Relaxed structures: NiAs on Cd2SeTe(001)

The contact is strained to fit the semiconductor's face, in one or more orientations, and the learned potential PET-MAD chose the terminations. DFT then relaxed each cell, with the semiconductor's middle held.

A periodic cell with two interfaces (As54Cd40Ni54Se20Te25), relaxed in r2SCAN:
193
Lattice="4.5002 4.5008 0 -13.5007 9.0015 0 5.2696 -1.218 43.1975" pbc="T T T"
Cd -2.25 2.25 0
Cd 2.25 2.25 0
Cd -6.75 6.751 0
Cd -2.25 6.751 0
Cd -6.75 11.252 0
Te 0 2.25 1.693
Te -9 6.751 1.693
Te -4.5 6.751 1.693
Te 0 6.751 1.693
Te -9 11.252 1.693
Cd -4.5 4.501 3.385
Cd 0 4.501 3.385
Cd 4.5 4.501 3.385
Cd -9.001 9.002 3.385
Cd -4.5 9.002 3.385
Se -2.25 4.501 4.854
Se 2.25 4.501 4.854
Se -11.251 9.002 4.854
Se -6.75 9.002 4.854
Se -2.25 9.002 4.854
Cd -2.25 2.25 6.324
Cd 2.25 2.25 6.324
Cd -6.75 6.751 6.324
Cd -2.25 6.751 6.324
Cd -6.75 11.252 6.324
Te -0.003 2.238 8.02
Te -4.496 6.7 8.025
Te -8.999 6.768 8.002
Te -0.005 6.774 8.038
Te -8.999 11.266 8.01
Cd -4.491 8.99 9.642
Cd -0.045 4.502 9.692
Cd 4.497 4.495 9.733
Cd -8.973 9.022 9.698
Cd -4.513 4.49 9.808
Se -11.221 8.976 11.148
Se -2.226 4.423 11.247
Se 2.211 4.46 11.166
Se -6.71 8.992 11.152
Se -2.326 9.062 11.195
Cd 2.305 2.22 12.628
Cd -2.317 6.744 12.588
Cd -6.513 11.208 12.601
Cd 2.325 6.62 12.746
Cd -6.818 6.793 12.734
Te -0.039 7.118 14.209
Te -8.867 11.248 14.2
Te -4.534 6.791 14.344
Te 0.109 1.838 14.39
Te -9.009 7.197 14.513
Ni 4.795 4.174 15.844
Ni -4.565 4.65 15.815
Ni -9.473 9.407 15.82
Ni -0.957 5.603 15.965
As 3.403 2.531 16.915
As -2.479 4.107 16.852
As -6.599 12.626 16.918
As -1.541 7.614 16.97
As -0.096 1.555 17.15
As 0.942 5.049 17.105
As -5.013 6.497 17.131
As -7.521 9.081 17.079
As -4.101 10.127 17.064
Ni 1.42 2.987 18.228
Ni 2.368 6.637 18.193
Ni -7.07 7.021 18.182
Ni -3.545 8.021 18.18
Ni -6.113 10.661 18.184
Ni 4.963 3.913 18.277
Ni -4.402 4.408 18.277
Ni -9.537 9.603 18.281
Ni -1.033 5.632 18.369
As 2.886 4.521 19.397
As -9.067 7.537 19.412
As -5.595 8.587 19.395
As -2.073 9.514 19.41
As 1.902 1.001 19.479
As -0.6 3.554 19.488
As -3.085 6.027 19.485
As 0.436 6.995 19.607
As -8.093 11.003 19.566
Ni -4.585 4.609 20.744
Ni -7.039 7.076 20.716
Ni -3.566 8.078 20.713
Ni -6.053 10.53 20.742
Ni 1.422 3.107 20.756
Ni 4.905 4.133 20.753
Ni -1.048 5.525 20.811
Ni 2.481 6.47 20.755
Ni -9.57 9.552 20.766
As -4.036 10.095 21.931
As -0.038 1.597 22.026
As 3.442 2.592 21.966
As -2.541 4.065 21.965
As 0.97 5.075 22.048
As -5.051 6.599 21.98
As -1.553 7.58 21.987
As -7.548 9.071 21.984
As -6.553 12.573 21.974
Ni -4.567 4.541 23.235
Ni -7.092 7.028 23.228
Ni -3.593 8.087 23.223
Ni -6.083 10.549 23.236
Ni 3.893 0.59 23.252
Ni 1.417 3.024 23.276
Ni 4.939 4.054 23.258
Ni -1.07 5.546 23.284
Ni 2.414 6.596 23.262
As 5.382 2.033 24.516
As 2.895 4.511 24.494
As -3.113 6.039 24.463
As 0.393 7.037 24.549
As -9.105 7.531 24.472
As -5.593 8.528 24.519
As -2.107 9.518 24.49
As 1.876 1.013 24.563
As -0.603 3.529 24.564
Ni 3.891 0.531 25.733
Ni -4.628 4.595 25.725
Ni -7.039 7.032 25.73
Ni -3.562 8.012 25.747
Ni -6.096 10.577 25.718
Ni 1.447 3.035 25.789
Ni 4.863 4.032 25.782
Ni -1.126 5.58 25.775
Ni 2.432 6.496 25.75
As -4.033 10.056 26.948
As -2.505 4.087 26.963
As 0.982 5.04 27.032
As -7.482 9.059 26.961
As -0.099 1.567 27.099
As 3.431 2.575 27.098
As 6.972 3.59 27.075
As -5.076 6.587 27.085
As -1.535 7.593 27.066
Ni 4.068 0.516 28.143
Ni -4.46 4.491 28.148
Ni -6.011 10.498 28.193
Ni 4.998 4.099 28.326
Ni -0.984 5.494 28.274
Ni 2.315 6.619 28.265
Ni -7.137 7.043 28.3
Ni -3.547 8.134 28.308
Ni 1.358 3.01 28.375
As 2.901 4.522 29.339
As -3.077 6.074 29.382
As 5.453 2.045 29.459
As -5.61 8.511 29.455
As -2.101 9.592 29.531
As -4.64 12.045 29.542
As 1.906 1.04 29.62
As -0.653 3.51 29.613
As 0.4 7.099 29.764
Ni 3.986 0.583 30.523
Ni -4.559 4.741 30.513
Ni -1.217 5.578 30.735
Ni 2.571 6.34 30.729
Ni -6.073 10.492 30.679
Te 4.732 5.671 32.039
Te -3.919 10.091 32.075
Te 0.785 5.526 32.333
Te 5.554 1.007 32.383
Te -3.195 5.452 32.435
Cd 5.186 3.429 33.789
Cd -3.82 7.872 33.796
Cd 0.812 3.169 33.927
Cd -8.249 7.643 33.98
Cd 0.755 7.717 34.1
Se 3.025 3.276 35.395
Se 7.443 3.319 35.355
Se -5.977 7.764 35.404
Se -1.564 7.811 35.395
Se -1.423 3.268 35.454
Cd 3.02 1.032 36.873
Cd -1.481 5.533 36.873
Cd 3.02 5.533 36.873
Cd -5.981 10.034 36.873
Cd -1.481 10.034 36.873
Te 5.27 1.032 38.566
Te -3.731 5.533 38.566
Te 0.769 5.533 38.566
Te 5.27 5.533 38.566
Te -3.731 10.034 38.566
Cd 0.769 3.283 40.258
Cd 5.27 3.283 40.258
Cd -8.231 7.784 40.258
Cd -3.731 7.784 40.258
Cd 0.769 7.784 40.258
Se -1.481 3.283 41.727
Se 3.02 3.283 41.727
Se 7.52 3.283 41.727
Se -5.981 7.784 41.727
Se -1.481 7.784 41.727

A periodic cell with two interfaces (As33Cd24Ni30Se12Te11), relaxed in r2SCAN:
110
Lattice="4.5002 4.5008 0 -9.0005 4.5008 0 -3.9838 -0.2878 40.5082" pbc="T T T"
Cd -2.25 2.25 0
Cd 2.25 2.25 0
Cd -2.25 6.751 0
Te -4.5 2.25 1.693
Te 0 2.25 1.693
Te -4.5 6.751 1.693
Cd -9 4.501 3.385
Cd -4.5 4.501 3.385
Cd 0 4.501 3.385
Se -6.75 4.501 4.854
Se -2.25 4.501 4.854
Se 2.25 4.501 4.854
Cd -2.25 2.25 6.324
Cd -6.75 6.751 6.324
Cd -2.25 6.751 6.324
Te -4.495 2.247 8.004
Te -0.002 2.287 8.021
Te -4.499 6.722 8.005
Cd -9.017 4.497 9.654
Cd -4.476 4.468 9.723
Cd 0.038 4.539 9.752
Se -6.776 4.501 11.155
Se 2.307 4.468 11.196
Se -2.244 4.611 11.187
Cd -1.805 2.317 12.535
Cd -6.631 6.672 12.728
Cd -2.582 6.901 12.834
As 0.294 2.348 14.494
As -4.822 7.71 14.561
As -3.085 1.422 14.735
As -5.632 4.098 14.652
As -2.111 4.887 14.717
Ni -6.412 6.202 15.563
Ni -2.748 7.089 15.636
Ni -0.965 0.755 15.693
Ni -0.054 4.357 15.725
Ni -3.66 3.487 15.797
As -5.221 1.939 16.845
As -7.854 4.646 16.821
As -4.316 5.593 16.791
As -1.596 2.807 16.921
As 2.022 3.728 16.869
Ni -0.966 0.689 18.131
Ni -6.363 6.127 18.077
Ni -2.799 7.045 18.115
Ni -3.672 3.34 18.199
Ni -0.044 4.299 18.157
As -3.036 1.304 19.343
As -5.746 4.036 19.288
As -2.157 4.932 19.283
As -8.435 6.715 19.309
As -4.847 7.629 19.304
Ni -7.253 2.503 20.538
Ni -6.343 6.088 20.531
Ni -3.64 3.44 20.573
Ni -0.064 4.3 20.564
Ni -9.951 5.216 20.554
As -5.176 1.906 21.75
As -1.577 2.803 21.777
As -7.871 4.611 21.753
As -4.282 5.519 21.762
As -6.984 8.201 21.766
Ni -7.231 2.529 22.951
Ni -3.687 3.416 22.961
Ni -0.075 4.319 22.986
Ni -9.95 5.208 22.982
Ni -6.355 6.124 22.979
As -3.038 1.331 24.166
As -5.742 4.037 24.22
As -2.139 4.942 24.196
As -8.451 6.75 24.186
As -4.871 7.662 24.213
Ni -7.311 2.562 25.357
Ni -3.622 3.409 25.36
Ni -0.038 4.335 25.437
Ni -10.004 5.253 25.436
Ni -6.403 6.165 25.415
As -5.204 1.957 26.549
As -1.581 2.877 26.62
As -7.902 4.645 26.619
As -6.99 8.253 26.649
As -4.284 5.547 26.669
Ni -7.211 2.617 27.785
Ni -3.696 3.512 27.765
Ni -0.224 4.412 27.893
Ni -9.961 5.199 27.893
Ni -6.305 6.201 27.876
As -9.225 3.118 28.893
As -5.709 4.13 28.854
As -2.294 5.084 28.885
Te -3.121 1.425 29.153
Te -8.359 6.56 29.365
Cd -3.984 4.508 31.002
Cd -8.42 4.24 31.222
Cd 0.486 4.218 31.329
Se -10.704 4.212 32.717
Se -6.172 4.214 32.689
Se -1.784 4.213 32.677
Cd -6.234 1.963 34.184
Cd -1.734 1.963 34.184
Cd -6.234 6.463 34.184
Te -3.984 1.963 35.877
Te -8.484 6.463 35.877
Te -3.984 6.463 35.877
Cd -8.484 4.213 37.569
Cd -3.984 4.213 37.569
Cd 0.516 4.213 37.569
Se -10.734 4.213 39.038
Se -6.234 4.213 39.038
Se -1.734 4.213 39.038
